Relaxed structures from a DFT study of CH3C(C)CH adsorbed on Al/Ni-terminated NiAl(110)

They can include metastable forms and reference structures, such as a clean host or a free molecule. Learned potentials proposed many of the starting structures, and made any amorphous part.

A slab (Al32C4H4Ni32), relaxed in rev-vdW-DF2 with the first 32 atoms held:
72
Lattice="9.9787 0 0 -3.3262 9.408 0 0 0 22.5" pbc="T T F"
Ni 0 0 6
Al 2.495 0 6
Ni 4.989 0 6
Al 7.484 0 6
Al -0.832 2.352 6
Ni 1.663 2.352 6
Al 4.158 2.352 6
Ni 6.652 2.352 6
Ni -1.663 4.704 6
Al 0.832 4.704 6
Ni 3.326 4.704 6
Al 5.821 4.704 6
Al -2.495 7.056 6
Ni 0 7.056 6
Al 2.495 7.056 6
Ni 4.989 7.056 6
Al 0.832 1.176 8.037
Ni 3.326 1.176 8.037
Al 5.821 1.176 8.037
Ni 8.316 1.176 8.037
Ni 0 3.528 8.037
Al 2.495 3.528 8.037
Ni 4.989 3.528 8.037
Al 7.484 3.528 8.037
Al -0.832 5.88 8.037
Ni 1.663 5.88 8.037
Al 4.158 5.88 8.037
Ni 6.653 5.88 8.037
Ni -1.663 8.232 8.037
Al 0.832 8.232 8.037
Ni 3.326 8.232 8.037
Al 5.821 8.232 8.037
Ni 1.654 2.338 10.027
Al 9.141 2.349 10.043
Al 4.141 2.351 10.047
Ni -1.646 4.701 10.001
Al 0.833 4.7 10.038
Ni 3.319 4.699 10.017
Al 5.823 4.712 10.009
Al -2.483 7.058 10.042
Ni 0 7.053 10.006
Al -0.829 9.403 10.03
Ni 5.035 0.001 10.114
Ni 6.629 2.337 10.056
Al 2.508 7.062 10.081
Ni 5.024 7.09 10.055
Ni 6.633 9.393 10.066
Al 4.158 9.406 10.17
Ni 4.978 3.612 11.936
Ni 6.683 5.839 11.904
Ni 3.256 1.169 11.957
Ni 0.003 3.54 11.967
Ni 1.614 5.835 11.973
Ni -1.661 8.242 11.961
Ni 8.426 1.295 12.102
Al 7.486 3.575 12.125
Al 4.155 5.877 12.1
Al 0.751 8.21 12.132
Al 0.844 1.187 12.191
Al 5.654 1.327 12.206
Al 2.49 3.532 12.168
Al -0.842 5.88 12.16
Ni 3.182 8.088 12.21
Al 5.906 8.205 12.277
C 7.097 0.428 13.143
C 4.612 7.685 13.721
C 3.795 8.791 14.101
H 4.62 6.821 14.406
H 5.431 0.082 15.252
C 2.973 8.824 15.361
H 2.631 7.816 15.639
H 3.592 9.213 16.186

A slab (Al32C4H4Ni32), relaxed in rev-vdW-DF2 with the first 32 atoms held:
72
Lattice="9.9787 0 0 -3.3262 9.408 0 0 0 22.5" pbc="T T F"
Ni 0 0 6
Al 2.495 0 6
Ni 4.989 0 6
Al 7.484 0 6
Al -0.832 2.352 6
Ni 1.663 2.352 6
Al 4.158 2.352 6
Ni 6.652 2.352 6
Ni -1.663 4.704 6
Al 0.832 4.704 6
Ni 3.326 4.704 6
Al 5.821 4.704 6
Al -2.495 7.056 6
Ni 0 7.056 6
Al 2.495 7.056 6
Ni 4.989 7.056 6
Al 0.832 1.176 8.037
Ni 3.326 1.176 8.037
Al 5.821 1.176 8.037
Ni 8.316 1.176 8.037
Ni 0 3.528 8.037
Al 2.495 3.528 8.037
Ni 4.989 3.528 8.037
Al 7.484 3.528 8.037
Al -0.832 5.88 8.037
Ni 1.663 5.88 8.037
Al 4.158 5.88 8.037
Ni 6.653 5.88 8.037
Ni -1.663 8.232 8.037
Al 0.832 8.232 8.037
Ni 3.326 8.232 8.037
Al 5.821 8.232 8.037
Ni 4.979 0.01 10.043
Al 7.47 0.001 10.037
Al 9.142 2.334 10.047
Ni 1.677 2.357 10.031
Ni -1.628 4.702 10.005
Al 0.842 4.7 10.015
Al 5.84 4.735 10.018
Al -2.49 7.066 10.034
Ni 0.008 7.055 10.026
Ni 6.63 9.404 10.018
Al 2.493 0.009 10.082
Al 4.152 2.361 10.124
Ni 6.607 2.366 10.112
Ni 3.341 4.713 10.073
Ni 4.961 7.031 10.088
Al 2.493 7.06 10.058
Ni 0.062 3.515 11.943
Ni 1.651 5.843 11.942
Ni 8.261 1.133 11.984
Ni 6.743 5.912 11.951
Ni -1.682 8.194 11.988
Ni 3.32 8.257 11.984
Al 2.456 3.496 12.109
Al 7.68 3.524 12.143
Ni 5.366 3.701 12.069
Ni 3.216 0.942 12.231
Al 0.763 1.133 12.152
Al 5.733 1.16 12.164
Al -0.799 5.868 12.167
Al 0.837 8.148 12.19
Al 5.813 8.217 12.168
Al 4.074 5.909 12.334
C 4.028 2.518 12.969
C 4.804 4.704 13.782
C 4.64 3.301 14.016
H 5.491 5.191 14.492
H 5.585 1.624 15.03
C 5.232 2.645 15.242
H 6.057 3.233 15.668
H 4.443 2.556 16.007

A slab (Al32C4H4Ni32), relaxed in rev-vdW-DF2 with the first 32 atoms held:
72
Lattice="9.9787 0 0 -3.3262 9.408 0 0 0 22.5" pbc="T T F"
Ni 0 0 6
Al 2.495 0 6
Ni 4.989 0 6
Al 7.484 0 6
Al -0.832 2.352 6
Ni 1.663 2.352 6
Al 4.158 2.352 6
Ni 6.652 2.352 6
Ni -1.663 4.704 6
Al 0.832 4.704 6
Ni 3.326 4.704 6
Al 5.821 4.704 6
Al -2.495 7.056 6
Ni 0 7.056 6
Al 2.495 7.056 6
Ni 4.989 7.056 6
Al 0.832 1.176 8.037
Ni 3.326 1.176 8.037
Al 5.821 1.176 8.037
Ni 8.316 1.176 8.037
Ni 0 3.528 8.037
Al 2.495 3.528 8.037
Ni 4.989 3.528 8.037
Al 7.484 3.528 8.037
Al -0.832 5.88 8.037
Ni 1.663 5.88 8.037
Al 4.158 5.88 8.037
Ni 6.653 5.88 8.037
Ni -1.663 8.232 8.037
Al 0.832 8.232 8.037
Ni 3.326 8.232 8.037
Al 5.821 8.232 8.037
Al 4.152 2.349 10.043
Ni 6.644 2.338 10.027
Al 9.131 2.351 10.048
Al 0.834 4.712 10.009
Ni 3.344 4.701 10
Al 5.822 4.7 10.038
Ni 8.308 4.698 10.017
Al 2.506 7.058 10.042
Ni 4.989 7.052 10.005
Al 4.161 9.403 10.03
Ni 0.046 0.001 10.114
Ni 1.64 2.337 10.057
Al -2.482 7.061 10.08
Ni 0.035 7.089 10.055
Ni 1.644 9.393 10.066
Al -0.831 9.406 10.17
Ni -0.011 3.612 11.936
Ni 1.694 5.838 11.904
Ni 8.246 1.169 11.958
Ni 4.993 3.54 11.967
Ni 6.603 5.834 11.973
Ni 3.329 8.242 11.961
Ni 3.438 1.295 12.102
Al 2.497 3.575 12.125
Al -0.834 5.877 12.099
Al 5.74 8.21 12.132
Al 5.833 1.187 12.192
Al 0.665 1.327 12.207
Al 7.479 3.532 12.168
Al 4.148 5.88 12.16
Ni -1.809 8.087 12.208
Al 0.917 8.205 12.274
C 2.109 0.427 13.141
C -0.379 7.68 13.716
C -1.193 8.788 14.098
H -0.371 6.816 14.401
H 0.442 0.075 15.252
C -2.013 8.821 15.36
H -2.349 7.813 15.643
H -1.393 9.216 16.181

A slab (Al32C4H4Ni32), relaxed in rev-vdW-DF2 with the first 32 atoms held:
72
Lattice="9.9787 0 0 -3.3262 9.408 0 0 0 22.5" pbc="T T F"
Ni 0 0 6
Al 2.495 0 6
Ni 4.989 0 6
Al 7.484 0 6
Al -0.832 2.352 6
Ni 1.663 2.352 6
Al 4.158 2.352 6
Ni 6.652 2.352 6
Ni -1.663 4.704 6
Al 0.832 4.704 6
Ni 3.326 4.704 6
Al 5.821 4.704 6
Al -2.495 7.056 6
Ni 0 7.056 6
Al 2.495 7.056 6
Ni 4.989 7.056 6
Al 0.832 1.176 8.037
Ni 3.326 1.176 8.037
Al 5.821 1.176 8.037
Ni 8.316 1.176 8.037
Ni 0 3.528 8.037
Al 2.495 3.528 8.037
Ni 4.989 3.528 8.037
Al 7.484 3.528 8.037
Al -0.832 5.88 8.037
Ni 1.663 5.88 8.037
Al 4.158 5.88 8.037
Ni 6.653 5.88 8.037
Ni -1.663 8.232 8.037
Al 0.832 8.232 8.037
Ni 3.326 8.232 8.037
Al 5.821 8.232 8.037
Ni 4.99 0.021 10.013
Al 7.488 0.025 10.036
Al 9.147 2.346 10.032
Ni 6.653 2.362 10.023
Ni -1.657 4.688 10.045
Ni 3.281 4.735 10.029
Al 5.79 4.702 10.031
Al 7.441 7.022 10.013
Ni -0.044 7.104 10.042
Ni 4.931 7.061 10.017
Ni 0.011 0.015 10.061
Al 2.483 0.011 10.139
Ni 1.656 2.351 10.08
Al 4.145 2.376 10.062
Al 0.814 4.75 10.114
Al 2.449 7.07 10.062
Ni 3.328 8.312 11.942
Ni 8.351 1.2 11.984
Ni -0.041 3.451 11.973
Ni 4.965 3.592 11.986
Ni 6.552 5.839 11.96
Ni -1.985 8.051 12.019
Ni 1.555 6.067 12.124
Al 0.931 8.408 12.108
Al 0.87 1.157 12.243
Al 5.895 1.258 12.19
Ni 3.472 1.393 12.151
Al 7.457 3.537 12.195
Al 2.447 3.651 12.161
Al -0.925 5.809 12.206
Al 4.082 5.915 12.164
Al 5.683 8.22 12.169
C -0.865 9.347 12.894
C 0.186 7.03 13.503
C -0.78 8.164 13.738
H 0.553 6.607 14.449
C -1.413 8.194 15.112
H -2.202 8.957 15.165
H -1.837 7.212 15.371
H -0.644 8.442 15.863

A slab (Al32C4H4Ni32), relaxed in rev-vdW-DF2 with the first 32 atoms held:
72
Lattice="9.9787 0 0 -3.3262 9.408 0 0 0 22.5" pbc="T T F"
Ni 0 0 6
Al 2.495 0 6
Ni 4.989 0 6
Al 7.484 0 6
Al -0.832 2.352 6
Ni 1.663 2.352 6
Al 4.158 2.352 6
Ni 6.652 2.352 6
Ni -1.663 4.704 6
Al 0.832 4.704 6
Ni 3.326 4.704 6
Al 5.821 4.704 6
Al -2.495 7.056 6
Ni 0 7.056 6
Al 2.495 7.056 6
Ni 4.989 7.056 6
Al 0.832 1.176 8.037
Ni 3.326 1.176 8.037
Al 5.821 1.176 8.037
Ni 8.316 1.176 8.037
Ni 0 3.528 8.037
Al 2.495 3.528 8.037
Ni 4.989 3.528 8.037
Al 7.484 3.528 8.037
Al -0.832 5.88 8.037
Ni 1.663 5.88 8.037
Al 4.158 5.88 8.037
Ni 6.653 5.88 8.037
Ni -1.663 8.232 8.037
Al 0.832 8.232 8.037
Ni 3.326 8.232 8.037
Al 5.821 8.232 8.037
Al 2.493 0.015 10.042
Ni 1.658 2.351 10.026
Al 4.148 2.352 10.047
Ni 6.634 2.351 10.007
Al 5.807 4.716 10.032
Ni -0.012 7.059 10.039
Ni 4.972 7.063 10.03
Al 7.456 7.07 10.042
Ni 1.683 9.4 10.015
Al 4.157 9.407 10.034
Ni 0.005 0.04 10.079
Al -0.827 2.369 10.093
Ni -1.647 4.704 10.078
Al 0.828 4.709 10.073
Ni 3.281 4.708 10.07
Al 2.479 7.048 10.081
Ni 3.388 1.114 11.937
Ni 8.247 1.15 11.953
Ni 4.984 3.567 11.955
Ni 6.582 5.904 11.968
Ni -1.68 8.257 11.958
Ni 3.324 8.268 11.977
Al 7.375 3.533 12.124
Ni -0.201 3.66 12.098
Ni 1.615 5.877 12.106
Al -0.939 5.98 12.124
Al 0.836 8.239 12.139
Al 5.808 1.193 12.162
Al 2.583 3.508 12.152
Al 4.114 5.909 12.174
Al 5.795 8.242 12.18
Al 0.828 1.125 12.308
C 1.153 2.762 13.303
C 0.502 5.101 13.572
C 0.496 3.752 14.086
H -0.091 5.769 14.241
H -0.722 2.423 15.264
C -0.243 3.408 15.355
H -0.998 4.162 15.617
H 0.48 3.344 16.185
